Relaxed surfaces of CdCoS2 (R-3m)

Miller indices refer to the conventional cell with roughly a = 3.6 Å, c = 17.6 Å. A slab's termination, or an adsorbate's site, needn't be the most stable one. Unless it was free, the lattice is the bulk crystal's, which may come from another functional.

A (1 0 -1 10) slab (12 Cd, 12 Co and 24 S atoms, net moment 1.6 μB), relaxed in r2SCAN+rVV10 with the first 20 atoms held:
48
Lattice="7.3438 0 0 0 12.1416 0 0 0 23.4286" pbc="T T F"
S 1.842 4.937 10.004
S 5.514 4.937 10.004
S 3.665 10.832 10.307
S 7.337 10.832 10.307
Cd 0.007 3.187 10.935
Cd 3.679 3.187 10.935
Co 1.822 9.258 10.935
Co 5.494 9.258 10.935
S 3.665 7.684 11.563
S 7.337 7.684 11.563
S 1.842 1.437 11.866
S 5.514 1.437 11.866
Cd 1.829 5.934 12.494
Cd 5.501 5.934 12.494
Co 0.014 12.005 12.494
Co 3.686 12.005 12.494
S 1.842 10.431 13.121
S 5.514 10.431 13.121
S 3.665 4.184 13.424
S 7.337 4.184 13.424
S 3.662 5.369 7.289
S 0.017 5.476 7.425
Co 1.872 4.075 7.836
Co 5.525 4.091 7.843
Cd 5.592 10.222 7.858
S 0.023 2.707 8.029
Cd 1.885 10.34 8.029
Cd 3.866 0.222 8.135
Cd 7.328 0.251 8.172
S 3.708 2.681 8.182
S 1.85 7.989 8.879
S 5.563 7.996 8.898
Co 3.681 6.604 9.291
Co 0.025 6.602 9.392
Co 1.811 2.52 14.036
Co 5.499 2.518 14.138
S 3.617 1.125 14.531
S 7.33 1.132 14.549
S 5.471 6.441 15.246
Cd 1.852 8.87 15.256
Cd 5.314 8.899 15.293
S 1.813 6.414 15.4
Cd 7.295 10.923 15.4
Co 3.655 5.031 15.586
Co 7.308 5.046 15.592
Cd 3.587 11.041 15.57
S 1.819 3.645 16.003
S 5.517 3.752 16.14

A (1 0 -1 10) slab (12 Cd, 12 Co and 24 S atoms, net moment 5.1 μB), relaxed in r2SCAN+rVV10 with the first 20 atoms held:
48
Lattice="7.3438 0 0 0 12.1416 0 0 0 23.4286" pbc="T T F"
S 1.842 4.937 10.004
S 5.514 4.937 10.004
S 3.665 10.832 10.307
S 7.337 10.832 10.307
Cd 0.007 3.187 10.935
Cd 3.679 3.187 10.935
Co 1.822 9.258 10.935
Co 5.494 9.258 10.935
S 3.665 7.684 11.563
S 7.337 7.684 11.563
S 1.842 1.437 11.866
S 5.514 1.437 11.866
Cd 1.829 5.934 12.494
Cd 5.501 5.934 12.494
Co 0.014 12.005 12.494
Co 3.686 12.005 12.494
S 1.842 10.431 13.121
S 5.514 10.431 13.121
S 3.665 4.184 13.424
S 7.337 4.184 13.424
S 3.657 5.383 7.286
S 0.005 5.505 7.459
Co 1.861 4.086 7.841
Co 5.512 4.098 7.843
Cd 5.635 10.152 7.88
S 0.009 2.731 7.975
Cd 3.894 0.19 8.121
Cd 1.827 10.34 8.12
Cd 7.234 0.276 8.168
S 3.706 2.657 8.226
S 1.729 7.925 8.915
S 5.617 7.922 8.96
Co 3.654 6.623 9.283
Co 0.01 6.542 9.459
Co 1.825 2.58 13.97
Co 5.526 2.498 14.146
S 0.107 1.196 14.513
S 3.563 1.199 14.469
S 5.474 6.464 15.202
Cd 1.946 8.846 15.26
Cd 5.286 8.932 15.308
Cd 0.009 10.923 15.309
S 1.827 6.391 15.453
Cd 3.545 11.111 15.548
Co 3.668 5.023 15.586
Co 7.319 5.036 15.588
S 1.831 3.616 15.97
S 5.523 3.739 16.142

A (1 0 -1 10) slab (12 Cd, 12 Co and 24 S atoms, net moment 5.7 μB), relaxed in r2SCAN+rVV10 with the first 24 atoms held:
48
Lattice="7.3438 0 0 0 12.1416 0 0 0 23.4286" pbc="T T F"
S 3.657 5.383 6.036
S 0.005 5.505 6.209
Co 1.861 4.086 6.591
Co 5.512 4.098 6.593
Cd 5.635 10.152 6.63
S 0.009 2.731 6.725
Cd 3.894 0.19 6.871
Cd 7.234 0.276 6.918
Cd 1.827 10.34 6.87
S 3.706 2.657 6.976
S 1.729 7.925 7.665
S 5.617 7.922 7.71
Co 3.654 6.623 8.033
Co 0.01 6.542 8.209
S 1.842 4.937 8.754
S 5.514 4.937 8.754
S 3.665 10.832 9.057
S 7.337 10.832 9.057
Cd 0.007 3.187 9.685
Cd 3.679 3.187 9.685
Co 1.822 9.258 9.685
Co 5.494 9.258 9.685
S 3.665 7.684 10.313
S 7.337 7.684 10.313
S 5.519 1.315 10.48
S 1.833 1.565 10.52
Co 0.002 12.103 11.013
Co 3.638 12.042 11.062
Cd 5.519 6.052 11.279
Cd 1.823 6.116 11.412
S 1.79 10.671 11.555
S 5.405 10.434 11.787
S 0.087 4.001 12.1
S 3.48 4.017 12.079
Co 1.802 2.495 12.644
Co 5.51 2.407 12.838
S 0.088 1.042 13.087
S 3.532 1.097 13.1
Cd 4.486 8.613 13.395
Cd 7.203 10.651 13.676
S 5.368 6.315 13.876
Cd 3.126 10.96 13.988
S 1.76 6.255 14.176
Co 3.621 4.834 14.251
Co 7.28 4.833 14.255
Cd 1.572 8.705 14.467
S 1.815 3.435 14.697
S 5.477 3.579 14.852

A (1 0 -1 10) slab with CO added as an adsorbate (1 C, 12 Cd, 12 Co, 1 O and 24 S atoms, net moment 10 μB), relaxed in r2SCAN+rVV10 with the first 24 atoms held:
50
Lattice="7.3438 0 0 0 12.1416 0 0 0 23.4286" pbc="T T F"
S 3.657 5.383 6.036
S 0.005 5.505 6.209
Co 1.861 4.086 6.591
Co 5.512 4.098 6.593
Cd 5.635 10.152 6.63
S 0.009 2.731 6.725
Cd 3.894 0.19 6.871
Cd 7.234 0.276 6.918
Cd 1.827 10.34 6.87
S 3.706 2.657 6.976
S 1.729 7.925 7.665
S 5.617 7.922 7.71
Co 3.654 6.623 8.033
Co 0.01 6.542 8.209
S 1.842 4.937 8.754
S 5.514 4.937 8.754
S 3.665 10.832 9.057
S 7.337 10.832 9.057
Cd 0.007 3.187 9.685
Cd 3.679 3.187 9.685
Co 1.822 9.258 9.685
Co 5.494 9.258 9.685
S 3.665 7.684 10.313
S 7.337 7.684 10.313
S 5.538 1.317 10.456
S 1.768 1.309 10.558
Co 0.002 12.002 11.018
Co 3.619 12.011 11
Cd 5.513 6.068 11.279
Cd 1.842 6.06 11.37
S 1.83 10.582 11.46
S 5.462 10.646 11.558
S 3.502 3.821 12.062
S 0.156 3.985 12.165
Co 1.798 2.344 12.63
Co 5.456 2.261 12.75
S 0.058 0.931 13.044
S 3.523 0.903 13.044
Cd 3.527 10.659 13.794
Cd 7.343 10.695 13.789
S 5.545 6.155 13.855
S 1.869 6.15 14.041
Cd 5.436 8.647 14.118
Co 3.704 4.676 14.208
Cd 1.725 8.597 14.292
Co 0.038 4.742 14.367
S 1.816 3.283 14.669
S 5.531 3.377 14.771
C 7.334 5.132 16.057
O 7.308 5.378 17.171
